Relaxed crystal structures

Y3Au7Sn3 (P63/m), relaxed in r2SCAN:
{"group": "P6_3/m", "cell": {"a": 8.191, "c": 9.514}, "sites": [["Y", "6h", 0.3215, 0.0207, 0.25], ["Au", "2c", "1/3", "2/3", 0.25], ["Au", "12i", 0.015, 0.6669, 0.0976], ["Sn", "2b", 0, 0, 0], ["Sn", "4f", "1/3", "2/3", 0.5409]]}

CsY2Au6 (P6/mmm), relaxed in r2SCAN:
{"group": "P6/mmm", "cell": {"a": 4.73, "c": 12.03}, "sites": [["Y", "2e", 0, 0, 0.1445], ["Cs", "1b", 0, 0, 0.5], ["Au", "2c", "1/3", "2/3", 0], ["Au", "4h", "1/3", "2/3", 0.2638]]}

CsY2Au7 (R-3m), relaxed in r2SCAN:
{"group": "R-3m", "cell": {"a": 5.488, "c": 32.064}, "sites": [["Cs", "3b", 0, 0, 0.5], ["Y", "6c", 0, 0, 0.3625], ["Au", "3a", 0, 0, 0], ["Au", "18h", 0.498, 0.502, 0.4057]]}

CsY6Au14 (P4/mmm), relaxed in r2SCAN:
{"group": "P4/mmm", "cell": {"a": 5.201, "c": 17.843}, "sites": [["Cs", "1b", 0, 0, 0.5], ["Y", "2f", 0, 0.5, 0], ["Y", "2g", 0, 0, 0.2547], ["Y", "2h", 0.5, 0.5, 0.2578], ["Au", "2g", 0, 0, 0.085], ["Au", "2h", 0.5, 0.5, 0.0854], ["Au", "4i", 0, 0.5, 0.1703], ["Au", "4i", 0, 0.5, 0.3435], ["Au", "2h", 0.5, 0.5, 0.4217]]}

CsY18Au38 (P4/mmm), relaxed in r2SCAN:
{"group": "P4/mmm", "cell": {"a": 5.251, "c": 44.794}, "sites": [["Cs", "1b", 0, 0, 0.5], ["Y", "1a", 0, 0, 0], ["Y", "1c", 0.5, 0.5, 0], ["Y", "4i", 0, 0.5, 0.101], ["Y", "2g", 0, 0, 0.2019], ["Y", "2h", 0.5, 0.5, 0.2018], ["Y", "4i", 0, 0.5, 0.3027], ["Y", "2g", 0, 0, 0.4033], ["Y", "2h", 0.5, 0.5, 0.4042], ["Au", "4i", 0, 0.5, 0.0334], ["Au", "2g", 0, 0, 0.0676], ["Au", "2h", 0.5, 0.5, 0.0676], ["Au", "2g", 0, 0, 0.1344], ["Au", "2h", 0.5, 0.5, 0.1344], ["Au", "4i", 0, 0.5, 0.1685], ["Au", "4i", 0, 0.5, 0.2354], ["Au", "2g", 0, 0, 0.2695], ["Au", "2h", 0.5, 0.5, 0.2692], ["Au", "2g", 0, 0, 0.3363], ["Au", "2h", 0.5, 0.5, 0.3361], ["Au", "4i", 0, 0.5, 0.3702], ["Au", "4i", 0, 0.5, 0.4381], ["Au", "2h", 0.5, 0.5, 0.4686]]}

KYAu4 (P6/mmm), relaxed in r2SCAN:
{"group": "P6/mmm", "cell": {"a": 4.708, "c": 8.032}, "sites": [["Y", "1a", 0, 0, 0], ["K", "1b", 0, 0, 0.5], ["Au", "4h", "1/3", "2/3", 0.1935]]}

RbY18Au38 (P4/mmm), relaxed in r2SCAN:
{"group": "P4/mmm", "cell": {"a": 5.249, "c": 44.647}, "sites": [["Rb", "1b", 0, 0, 0.5], ["Y", "1a", 0, 0, 0], ["Y", "1c", 0.5, 0.5, 0], ["Y", "4i", 0, 0.5, 0.1013], ["Y", "2g", 0, 0, 0.2026], ["Y", "2h", 0.5, 0.5, 0.2026], ["Y", "4i", 0, 0.5, 0.3038], ["Y", "2g", 0, 0, 0.405], ["Y", "2h", 0.5, 0.5, 0.4053], ["Au", "4i", 0, 0.5, 0.0335], ["Au", "2g", 0, 0, 0.0678], ["Au", "2h", 0.5, 0.5, 0.0678], ["Au", "2g", 0, 0, 0.1349], ["Au", "2h", 0.5, 0.5, 0.1348], ["Au", "4i", 0, 0.5, 0.1691], ["Au", "4i", 0, 0.5, 0.2363], ["Au", "2g", 0, 0, 0.2705], ["Au", "2h", 0.5, 0.5, 0.2702], ["Au", "2g", 0, 0, 0.3376], ["Au", "2h", 0.5, 0.5, 0.3372], ["Au", "4i", 0, 0.5, 0.3716], ["Au", "4i", 0, 0.5, 0.4397], ["Au", "2h", 0.5, 0.5, 0.4692]]}

CsY18Au38 (Fmm2), relaxed in r2SCAN:
{"group": "Fmm2", "cell": {"a": 5.259, "b": 9.001, "c": 106.479}, "sites": [["Cs", "4a", 0, 0, 0.468], ["Y", "4a", 0, 0, 0.0023], ["Y", "4a", 0, 0, 0.0515], ["Y", "4a", 0, 0, 0.1011], ["Y", "4a", 0, 0, 0.1506], ["Y", "4a", 0, 0, 0.2002], ["Y", "4a", 0, 0, 0.2497], ["Y", "4a", 0, 0, 0.2993], ["Y", "4a", 0, 0, 0.3489], ["Y", "4a", 0, 0, 0.398], ["Y", "4a", 0, 0, 0.5267], ["Y", "4a", 0, 0, 0.5763], ["Y", "4a", 0, 0, 0.6259], ["Y", "4a", 0, 0, 0.6754], ["Y", "4a", 0, 0, 0.725], ["Y", "4a", 0, 0, 0.7745], ["Y", "4a", 0, 0, 0.8241], ["Y", "4a", 0, 0, 0.8738], ["Y", "4a", 0, 0, 0.9255], ["Au", "8c", 0, 0.335, 0.0019], ["Au", "8c", 0, 0.3348, 0.0514], ["Au", "8c", 0, 0.3348, 0.1011], ["Au", "8c", 0, 0.3347, 0.1506], ["Au", "8c", 0, 0.3347, 0.2002], ["Au", "8c", 0, 0.3348, 0.2497], ["Au", "8c", 0, 0.3346, 0.2993], ["Au", "8c", 0, 0.3349, 0.3489], ["Au", "8c", 0, 0.3386, 0.3989], ["Au", "8c", 0, 0.2795, 0.4461], ["Au", "8c", 0, 0.3355, 0.5267], ["Au", "8c", 0, 0.3346, 0.5763], ["Au", "8c", 0, 0.3348, 0.6258], ["Au", "8c", 0, 0.3347, 0.6754], ["Au", "8c", 0, 0.3347, 0.725], ["Au", "8c", 0, 0.3347, 0.7745], ["Au", "8c", 0, 0.3347, 0.8241], ["Au", "8c", 0, 0.3337, 0.8735], ["Au", "8c", 0, 0.3401, 0.9217]]}
